Relaxed structures from a DFT study of these cases:
- W vacancy in WSi2 (I4/mmm)
- Si on W's site in WSi2 (I4/mmm)
- W on Si's site in WSi2 (I4/mmm)
- Si vacancy in WSi2 (I4/mmm)
- interstitial Si in WSi2 (I4/mmm)
- interstitial W in WSi2 (I4/mmm)

They can include metastable forms and reference structures, such as a clean host or a free molecule. Learned potentials proposed many of the starting structures, and made any amorphous part.

A periodic cell (Si149W75), relaxed in r2SCAN:
224
Lattice="-16.0581 0 0 0 16.0581 0 8.029 8.029 -11.7061" pbc="T T T"
W -7.988 8.07 -11.671
W 4.776 8.07 -11.671
W -7.988 20.834 -11.671
W 4.776 20.834 -11.671
Si 6.423 22.481 -10.565
Si -6.441 9.617 -10.418
Si -3.217 9.631 -10.418
Si 0.005 9.631 -10.418
Si 3.23 9.617 -10.418
Si 6.423 9.624 -10.412
Si -6.427 12.841 -10.418
Si -3.213 12.845 -10.419
Si 0.002 12.845 -10.419
Si 3.216 12.841 -10.418
Si 6.423 12.842 -10.416
Si -6.427 16.063 -10.418
Si -3.213 16.06 -10.419
Si 0.002 16.06 -10.419
Si 3.216 16.063 -10.418
Si 6.423 16.062 -10.416
Si -6.441 19.288 -10.418
Si -3.217 19.274 -10.418
Si 0.005 19.274 -10.418
Si 3.23 19.288 -10.418
Si 6.423 19.281 -10.412
Si -6.434 22.481 -10.412
Si -3.216 22.481 -10.416
Si 0.004 22.481 -10.416
Si 3.223 22.481 -10.412
Si -8.043 8.015 -9.103
Si -4.822 8.028 -9.095
Si -1.606 8.029 -9.095
Si 1.61 8.028 -9.095
Si 4.831 8.015 -9.103
Si -8.03 11.236 -9.095
Si -4.821 11.237 -9.097
Si -1.606 11.238 -9.096
Si 1.609 11.237 -9.097
Si 4.818 11.236 -9.095
Si -8.029 14.452 -9.095
Si -4.82 14.452 -9.096
Si -1.606 14.452 -9.095
Si 1.608 14.452 -9.096
Si 4.818 14.452 -9.095
Si -8.03 17.669 -9.095
Si -4.821 17.667 -9.097
Si -1.606 17.666 -9.096
Si 1.609 17.667 -9.097
Si 4.818 17.669 -9.095
Si -8.043 20.889 -9.103
Si -4.822 20.876 -9.095
Si -1.606 20.876 -9.095
Si 1.61 20.876 -9.095
Si 4.831 20.889 -9.103
W -9.635 6.423 -7.811
W -6.418 6.423 -7.792
W -3.21 6.423 -7.802
W -0.001 6.423 -7.802
W 3.207 6.423 -7.792
W -9.635 9.64 -7.792
W -6.42 9.638 -7.799
W -3.211 9.634 -7.805
W -0.001 9.634 -7.805
W 3.208 9.638 -7.799
W -9.635 12.848 -7.802
W -6.424 12.847 -7.805
W -3.215 12.843 -7.813
W 0.003 12.843 -7.813
W 3.213 12.847 -7.805
W -9.635 16.057 -7.802
W -6.424 16.058 -7.805
W -3.215 16.061 -7.813
W 0.003 16.061 -7.813
W 3.213 16.058 -7.805
W -9.635 19.265 -7.792
W -6.42 19.266 -7.799
W -3.211 19.271 -7.805
W -0.001 19.271 -7.805
W 3.208 19.266 -7.799
Si -11.242 4.816 -6.516
Si -8.027 4.816 -6.516
Si -4.818 4.817 -6.512
Si -1.606 4.816 -6.513
Si 1.607 4.817 -6.512
Si -11.242 8.031 -6.516
Si -8.027 8.031 -6.516
Si -4.818 8.03 -6.512
Si -1.606 8.031 -6.513
Si 1.607 8.03 -6.512
Si -11.241 11.24 -6.512
Si -8.029 11.24 -6.512
Si -4.817 11.241 -6.513
Si -1.606 11.246 -6.514
Si 1.605 11.241 -6.513
Si -11.242 14.452 -6.513
Si -8.027 14.452 -6.513
Si -4.812 14.452 -6.514
Si -1.606 14.452 -6.519
Si 1.601 14.452 -6.514
Si -11.241 17.665 -6.512
Si -8.029 17.665 -6.512
Si -4.817 17.664 -6.513
Si -1.606 17.659 -6.514
Si 1.605 17.664 -6.513
Si -9.635 6.423 -5.197
Si -6.421 6.423 -5.191
Si -3.21 6.423 -5.19
Si -0.002 6.423 -5.19
Si 3.209 6.423 -5.191
Si -9.635 9.637 -5.191
Si -6.415 9.643 -5.188
Si -3.209 9.64 -5.189
Si -0.003 9.64 -5.189
Si 3.203 9.643 -5.188
Si -9.635 12.848 -5.19
Si -6.418 12.849 -5.189
Si -3.216 12.842 -5.186
Si 0.004 12.842 -5.186
Si 3.207 12.849 -5.189
Si -9.635 16.056 -5.19
Si -6.418 16.055 -5.189
Si -3.216 16.063 -5.186
Si 0.004 16.063 -5.186
Si 3.207 16.055 -5.189
Si -9.635 19.267 -5.191
Si -6.415 19.261 -5.188
Si -3.209 19.265 -5.189
Si -0.003 19.265 -5.189
Si 3.203 19.261 -5.188
W -1.606 14.452 -3.988
W -11.241 4.817 -3.9
W -8.028 4.817 -3.9
W -4.815 4.817 -3.9
W -1.606 4.82 -3.902
W 1.604 4.817 -3.9
W -11.241 8.03 -3.9
W -8.028 8.03 -3.9
W -4.815 8.03 -3.9
W -1.606 8.027 -3.902
W 1.604 8.03 -3.9
W -11.241 11.243 -3.9
W -8.028 11.243 -3.9
W -4.814 11.245 -3.901
W -1.606 11.232 -3.909
W 1.602 11.245 -3.901
W -11.238 14.452 -3.902
W -8.031 14.452 -3.902
W -4.826 14.452 -3.909
W 1.615 14.452 -3.909
W -11.241 17.662 -3.9
W -8.028 17.662 -3.9
W -4.814 17.66 -3.901
W -1.606 17.673 -3.909
W 1.602 17.66 -3.901
Si -12.852 3.206 -2.611
Si -9.635 3.208 -2.612
Si -6.418 3.206 -2.611
Si -3.202 3.192 -2.607
Si -0.009 3.192 -2.607
Si -12.85 6.423 -2.612
Si -9.635 6.423 -2.613
Si -6.42 6.423 -2.612
Si -3.209 6.423 -2.61
Si -0.003 6.423 -2.61
Si -12.852 9.64 -2.611
Si -9.635 9.638 -2.612
Si -6.418 9.64 -2.611
Si -3.202 9.654 -2.607
Si -0.009 9.654 -2.607
Si -9.635 12.849 -2.61
Si -12.866 12.856 -2.607
Si -6.404 12.856 -2.607
Si -3.101 12.957 -2.562
Si -0.111 12.957 -2.562
Si -3.101 15.948 -2.562
Si -0.111 15.948 -2.562
Si -12.866 16.049 -2.607
Si -6.404 16.049 -2.607
Si -9.635 16.056 -2.61
Si -1.606 1.541 -1.283
Si -14.464 1.594 -1.299
Si -11.247 1.599 -1.291
Si -8.023 1.599 -1.291
Si -4.805 1.594 -1.299
Si -14.459 4.812 -1.291
Si -11.244 4.814 -1.291
Si -8.026 4.814 -1.291
Si -4.811 4.812 -1.291
Si -1.606 4.809 -1.291
Si -14.459 8.035 -1.291
Si -11.244 8.032 -1.291
Si -8.026 8.032 -1.291
Si -4.811 8.035 -1.291
Si -1.606 8.038 -1.291
Si -11.247 11.247 -1.291
Si -8.023 11.247 -1.291
Si -14.464 11.253 -1.299
Si -4.805 11.253 -1.299
Si -1.606 11.306 -1.283
Si -14.518 14.452 -1.283
Si -11.249 14.452 -1.291
Si -8.02 14.452 -1.291
Si -4.752 14.452 -1.283
W -9.635 -0.001 0
W -12.848 3.21 -0.001
W -9.635 3.21 -0.002
W -6.422 3.21 -0.001
W -3.207 3.219 0
W -0.005 3.219 0
W -12.849 6.423 -0.002
W -9.635 6.423 -0.003
W -6.421 6.423 -0.002
W -3.211 6.423 0
W -0.001 6.423 0
W -12.848 9.637 -0.001
W -9.635 9.637 -0.002
W -6.422 9.637 -0.001
W -3.207 9.627 0
W -0.005 9.627 0
W -9.635 12.847 0
W -12.839 12.852 0
W -6.431 12.852 0
W -12.839 16.053 0
W -6.431 16.053 0

A periodic cell (Si149W76), relaxed in r2SCAN:
225
Lattice="-16.0581 0 0 0 16.0581 0 8.029 8.029 -11.7061" pbc="T T T"
W -8.015 8.043 -11.687
W 4.804 8.043 -11.687
W -8.015 20.862 -11.687
W 4.804 20.862 -11.687
Si -3.21 9.636 -10.417
Si -0.001 9.636 -10.417
Si -6.399 9.659 -10.407
Si 3.187 9.659 -10.407
Si 6.423 9.655 -10.398
Si -6.422 12.848 -10.417
Si -3.211 12.847 -10.418
Si -0.001 12.847 -10.418
Si 3.21 12.848 -10.417
Si 6.423 12.846 -10.419
Si -6.422 16.057 -10.417
Si -3.211 16.057 -10.418
Si -0.001 16.057 -10.418
Si 3.21 16.057 -10.417
Si 6.423 16.058 -10.419
Si -6.399 19.245 -10.407
Si 3.187 19.245 -10.407
Si 6.423 19.25 -10.398
Si -3.21 19.268 -10.417
Si -0.001 19.268 -10.417
Si -6.403 22.481 -10.398
Si -3.212 22.481 -10.419
Si 0 22.481 -10.419
Si 3.192 22.481 -10.398
Si 6.423 22.481 -10.368
Si -8.023 8.035 -9.075
Si -4.814 8.029 -9.089
Si -1.606 8.028 -9.094
Si 1.602 8.029 -9.089
Si 4.812 8.035 -9.075
Si -8.029 11.245 -9.089
Si -4.813 11.245 -9.092
Si -1.606 11.239 -9.095
Si 1.601 11.245 -9.092
Si 4.817 11.245 -9.089
Si -8.03 14.452 -9.094
Si -4.819 14.452 -9.095
Si -1.606 14.452 -9.096
Si 1.607 14.452 -9.095
Si 4.818 14.452 -9.094
Si -8.029 17.66 -9.089
Si -4.813 17.66 -9.092
Si -1.606 17.665 -9.095
Si 1.601 17.66 -9.092
Si 4.817 17.66 -9.089
Si -8.023 20.87 -9.075
Si -4.814 20.875 -9.089
Si -1.606 20.876 -9.094
Si 1.602 20.875 -9.089
Si 4.812 20.87 -9.075
W -9.635 6.423 -7.804
W -6.424 6.423 -7.798
W -3.212 6.423 -7.805
W 0 6.423 -7.805
W 3.213 6.423 -7.798
W -9.635 9.634 -7.798
W -6.423 9.635 -7.802
W -3.211 9.633 -7.806
W 0 9.633 -7.806
W 3.211 9.635 -7.802
W -9.635 12.846 -7.805
W -6.425 12.847 -7.806
W -3.212 12.847 -7.806
W 0 12.847 -7.806
W 3.213 12.847 -7.806
W -9.635 16.059 -7.805
W -6.425 16.058 -7.806
W -3.212 16.058 -7.806
W 0 16.058 -7.806
W 3.213 16.058 -7.806
W -9.635 19.271 -7.798
W -6.423 19.269 -7.802
W -3.211 19.271 -7.806
W 0 19.271 -7.806
W 3.211 19.269 -7.802
Si -11.241 4.817 -6.507
Si -8.029 4.817 -6.507
Si -4.816 4.817 -6.514
Si -1.606 4.818 -6.517
Si 1.604 4.817 -6.514
Si -11.241 8.029 -6.507
Si -8.029 8.029 -6.507
Si -4.816 8.029 -6.514
Si -1.606 8.028 -6.517
Si 1.604 8.029 -6.514
Si -11.241 11.242 -6.514
Si -8.029 11.242 -6.514
Si -4.818 11.24 -6.519
Si -1.606 11.238 -6.521
Si 1.607 11.24 -6.519
Si -11.24 14.452 -6.517
Si -8.03 14.452 -6.517
Si -4.82 14.452 -6.521
Si -1.606 14.452 -6.53
Si 1.609 14.452 -6.521
Si -11.241 17.662 -6.514
Si -8.029 17.662 -6.514
Si -4.818 17.665 -6.519
Si -1.606 17.667 -6.521
Si 1.607 17.665 -6.519
Si -9.635 6.423 -5.185
Si -6.423 6.423 -5.187
Si -3.212 6.423 -5.191
Si 0.001 6.423 -5.191
Si 3.212 6.423 -5.187
Si -9.635 9.635 -5.187
Si -6.426 9.632 -5.192
Si -3.212 9.629 -5.196
Si 0.001 9.629 -5.196
Si 3.214 9.632 -5.192
Si -9.635 12.846 -5.191
Si -6.429 12.846 -5.196
Si -3.221 12.838 -5.204
Si 0.009 12.838 -5.204
Si 3.217 12.846 -5.196
Si -9.635 16.059 -5.191
Si -6.429 16.059 -5.196
Si -3.221 16.067 -5.204
Si 0.009 16.067 -5.204
Si 3.217 16.059 -5.196
Si -9.635 19.27 -5.187
Si -6.426 19.273 -5.192
Si -3.212 19.275 -5.196
Si 0.001 19.275 -5.196
Si 3.214 19.273 -5.192
W -11.24 4.818 -3.9
W -8.03 4.818 -3.9
W -4.818 4.818 -3.902
W -1.606 4.819 -3.902
W 1.607 4.818 -3.902
W -11.24 8.029 -3.9
W -8.03 8.029 -3.9
W -4.818 8.028 -3.902
W -1.606 8.027 -3.902
W 1.607 8.028 -3.902
W -11.24 11.24 -3.902
W -8.03 11.24 -3.902
W -4.821 11.237 -3.907
W -1.606 11.225 -3.915
W 1.609 11.237 -3.907
W -11.239 14.452 -3.902
W -8.031 14.452 -3.902
W -4.833 14.452 -3.915
W -1.606 14.452 -3.893
W 1.621 14.452 -3.915
W -11.24 17.665 -3.902
W -8.03 17.665 -3.902
W -4.821 17.667 -3.907
W -1.606 17.679 -3.915
W 1.609 17.667 -3.907
Si -12.843 3.215 -2.614
Si -9.635 3.212 -2.611
Si -6.427 3.215 -2.614
Si -3.217 3.219 -2.616
Si 0.005 3.219 -2.616
Si -12.846 6.423 -2.611
Si -9.635 6.423 -2.611
Si -6.424 6.423 -2.611
Si -3.212 6.423 -2.613
Si 0.001 6.423 -2.613
Si -12.843 9.631 -2.614
Si -9.635 9.634 -2.611
Si -6.427 9.631 -2.614
Si -3.217 9.627 -2.616
Si 0.005 9.627 -2.616
Si -12.839 12.841 -2.616
Si -9.635 12.846 -2.613
Si -6.431 12.841 -2.616
Si -3.24 12.818 -2.639
Si 0.028 12.818 -2.639
Si -12.839 16.063 -2.616
Si -9.635 16.059 -2.613
Si -6.431 16.063 -2.616
Si -3.24 16.086 -2.639
Si 0.028 16.086 -2.639
Si -14.442 1.616 -1.292
Si -11.239 1.608 -1.289
Si -8.031 1.608 -1.289
Si -4.828 1.616 -1.292
Si -1.606 1.603 -1.305
Si -14.45 4.819 -1.289
Si -11.238 4.82 -1.288
Si -8.031 4.82 -1.288
Si -4.819 4.819 -1.289
Si -1.606 4.82 -1.291
Si -14.45 8.027 -1.289
Si -11.238 8.027 -1.288
Si -8.031 8.027 -1.288
Si -4.819 8.027 -1.289
Si -1.606 8.027 -1.291
Si -14.442 11.23 -1.292
Si -11.239 11.239 -1.289
Si -8.031 11.239 -1.289
Si -4.828 11.23 -1.292
Si -1.606 11.243 -1.305
Si -14.455 14.452 -1.305
Si -11.238 14.452 -1.291
Si -8.031 14.452 -1.291
Si -4.815 14.452 -1.305
W -1.606 14.452 -1.274
W -12.854 0.001 0
W -9.635 0 -0.001
W -6.416 0.001 0
W -12.844 3.215 -0.001
W -9.635 3.211 0
W -6.426 3.215 -0.001
W -3.213 3.204 0
W 0.001 3.204 0
W -12.847 6.423 0
W -9.635 6.423 0.001
W -6.423 6.423 0
W -3.211 6.423 -0.001
W 0 6.423 -0.001
W -12.844 9.632 -0.001
W -9.635 9.635 0
W -6.426 9.632 -0.001
W -3.213 9.642 0
W 0.001 9.642 0
W -12.854 12.845 0
W -9.635 12.847 -0.001
W -6.416 12.845 0

A periodic cell (Si151W74), relaxed in r2SCAN:
225
Lattice="-16.0581 0 0 0 16.0581 0 8.029 8.029 -11.7061" pbc="T T T"
Si 6.394 22.452 -10.455
Si 0.001 9.639 -10.417
Si 3.198 9.646 -10.412
Si -6.31 9.748 -10.37
Si -3.195 9.651 -10.411
Si 6.359 9.656 -10.432
Si -6.407 12.863 -10.411
Si -3.19 12.868 -10.412
Si 0.002 12.853 -10.415
Si 3.2 12.856 -10.415
Si 6.41 12.851 -10.416
Si -6.419 16.059 -10.417
Si -3.205 16.06 -10.415
Si 0.002 16.06 -10.414
Si 3.207 16.057 -10.416
Si 6.417 16.056 -10.418
Si -6.412 19.256 -10.412
Si -3.202 19.258 -10.415
Si -0.001 19.265 -10.416
Si 3.201 19.259 -10.416
Si 6.403 19.257 -10.412
Si -6.402 22.417 -10.432
Si -3.207 22.468 -10.416
Si -0.002 22.475 -10.418
Si 3.199 22.461 -10.412
Si -8.023 8.035 -9.095
Si -4.801 8.026 -9.094
Si -1.604 8.028 -9.091
Si 1.602 8.027 -9.091
Si 4.798 8.021 -9.101
Si -1.598 11.247 -9.089
Si 1.601 11.245 -9.09
Si 4.809 11.244 -9.093
Si -8.032 11.257 -9.094
Si -4.786 11.272 -9.075
Si -8.03 14.454 -9.091
Si -4.811 14.46 -9.089
Si -1.6 14.458 -9.086
Si 1.604 14.455 -9.088
Si 4.813 14.454 -9.092
Si -8.031 17.66 -9.091
Si -4.813 17.659 -9.09
Si -1.603 17.662 -9.088
Si 1.604 17.662 -9.089
Si 4.811 17.658 -9.091
Si -8.037 20.856 -9.101
Si -4.814 20.867 -9.093
Si -1.604 20.871 -9.092
Si 1.6 20.869 -9.091
Si 4.817 20.875 -9.1
W -9.631 6.427 -7.835
W -6.43 6.426 -7.834
W -3.214 6.422 -7.806
W -0.003 6.422 -7.805
W 3.207 6.42 -7.804
W -9.633 9.628 -7.834
W -6.416 9.642 -7.818
W -3.21 9.637 -7.804
W -0.001 9.635 -7.805
W 3.208 9.637 -7.804
W -9.636 12.844 -7.806
W -6.421 12.848 -7.804
W 3.21 12.847 -7.801
W -3.205 12.853 -7.796
W 0.001 12.85 -7.797
W -9.636 16.055 -7.805
W -6.423 16.057 -7.805
W -3.208 16.059 -7.797
W 0.001 16.059 -7.789
W 3.209 16.056 -7.799
W -9.638 19.265 -7.804
W -6.421 19.267 -7.804
W -3.211 19.268 -7.801
W -0.002 19.267 -7.799
W 3.21 19.269 -7.803
Si -11.239 4.819 -6.521
Si -8.029 4.813 -6.523
Si -4.818 4.816 -6.517
Si -1.607 4.817 -6.514
Si 1.605 4.817 -6.516
Si -11.245 8.029 -6.523
Si -8.026 8.032 -6.527
Si -4.813 8.029 -6.517
Si -1.605 8.028 -6.514
Si 1.604 8.028 -6.515
Si -11.242 11.24 -6.517
Si -8.029 11.245 -6.517
Si -4.815 11.243 -6.507
Si -1.604 11.241 -6.512
Si 1.605 11.24 -6.514
Si -11.242 14.451 -6.514
Si -8.03 14.453 -6.514
Si -4.817 14.454 -6.512
Si -1.604 14.454 -6.501
Si 1.607 14.451 -6.505
Si -11.241 17.663 -6.516
Si -8.03 17.662 -6.515
Si -4.818 17.663 -6.514
Si -1.607 17.665 -6.505
Si 1.608 17.667 -6.511
Si -9.633 6.425 -5.205
Si -6.422 6.422 -5.201
Si -3.213 6.422 -5.192
Si -0.001 6.424 -5.192
Si 3.212 6.425 -5.194
Si -9.636 9.636 -5.201
Si -6.421 9.638 -5.196
Si -3.212 9.634 -5.19
Si -0.001 9.633 -5.191
Si 3.211 9.634 -5.193
Si -9.636 12.846 -5.192
Si -6.424 12.846 -5.19
Si -3.21 12.848 -5.185
Si 0 12.842 -5.183
Si 3.211 12.845 -5.19
Si -9.634 16.057 -5.192
Si -6.425 16.057 -5.191
Si -3.216 16.058 -5.183
Si 0.003 16.061 -5.179
Si 3.216 16.058 -5.189
Si -9.633 19.271 -5.194
Si -6.424 19.269 -5.193
Si -3.213 19.269 -5.19
Si 0 19.274 -5.189
Si 3.214 19.272 -5.199
W -11.234 4.824 -3.91
W -8.029 4.821 -3.91
W -4.819 4.818 -3.906
W -1.607 4.815 -3.9
W 1.608 4.819 -3.902
W -11.237 8.03 -3.91
W -8.028 8.03 -3.917
W -4.82 8.027 -3.907
W -1.607 8.026 -3.901
W 1.606 8.028 -3.901
W -11.24 11.239 -3.906
W -8.031 11.238 -3.907
W -4.819 11.239 -3.903
W -1.609 11.236 -3.903
W 1.608 11.237 -3.903
W -4.822 14.449 -3.903
W -11.243 14.451 -3.9
W -8.032 14.451 -3.901
W -1.602 14.456 -3.871
W 1.599 14.455 -3.872
W -11.239 17.666 -3.902
W -8.03 17.664 -3.901
W -4.821 17.666 -3.903
W -1.603 17.657 -3.872
W 1.613 17.671 -3.888
Si -12.816 3.243 -2.631
Si -9.627 3.218 -2.617
Si -6.428 3.216 -2.616
Si -3.22 3.215 -2.613
Si -0.003 3.228 -2.613
Si -12.84 6.431 -2.617
Si -9.629 6.429 -2.62
Si -6.425 6.426 -2.618
Si -3.216 6.425 -2.615
Si -0.001 6.425 -2.615
Si -12.842 9.63 -2.616
Si -9.632 9.633 -2.618
Si -6.425 9.633 -2.617
Si -3.218 9.629 -2.615
Si -0.002 9.631 -2.615
Si -12.843 12.838 -2.613
Si -9.633 12.842 -2.615
Si -6.429 12.84 -2.615
Si -3.213 12.846 -2.606
Si -0.008 12.827 -2.605
Si -3.231 16.05 -2.605
Si -12.83 16.055 -2.613
Si -9.633 16.057 -2.615
Si -6.427 16.056 -2.615
Si 0.006 16.064 -2.611
Si -11.224 1.622 -1.295
Si -8.028 1.61 -1.289
Si -4.831 1.617 -1.294
Si -1.67 1.627 -1.274
Si -14.339 1.719 -1.336
Si -14.436 4.834 -1.295
Si -11.219 4.839 -1.295
Si -8.027 4.824 -1.291
Si -4.829 4.827 -1.291
Si -1.619 4.822 -1.29
Si -14.448 8.03 -1.289
Si -11.234 8.031 -1.291
Si -8.027 8.031 -1.293
Si -4.822 8.028 -1.29
Si -1.612 8.027 -1.288
Si -14.441 11.227 -1.294
Si -11.231 11.229 -1.291
Si -8.03 11.236 -1.29
Si -4.828 11.23 -1.291
Si -1.626 11.228 -1.294
Si -14.431 14.388 -1.274
Si -11.236 14.439 -1.29
Si -8.031 14.446 -1.288
Si -4.83 14.432 -1.294
Si -1.635 14.423 -1.251
W -12.884 0.01 0
W -9.66 0.002 0
W -6.414 -0.001 0
Si -15.788 0.27 0
W -16.048 3.174 0
W -12.822 3.236 0
W -9.633 3.217 0
W -6.427 3.215 0
W -3.227 3.224 0
W -16.056 6.398 0
W -12.841 6.425 0
W -9.63 6.428 0
W -6.425 6.426 0
W -3.213 6.421 0
W -12.843 9.631 0
W -9.632 9.633 0
W -6.427 9.632 0
W -3.215 9.626 0
W -0.001 9.644 0
W -12.835 12.832 0
W -9.637 12.845 0
W -6.432 12.843 0
W -3.237 12.821 0
W -0.007 12.829 0
W -3.229 16.051 0
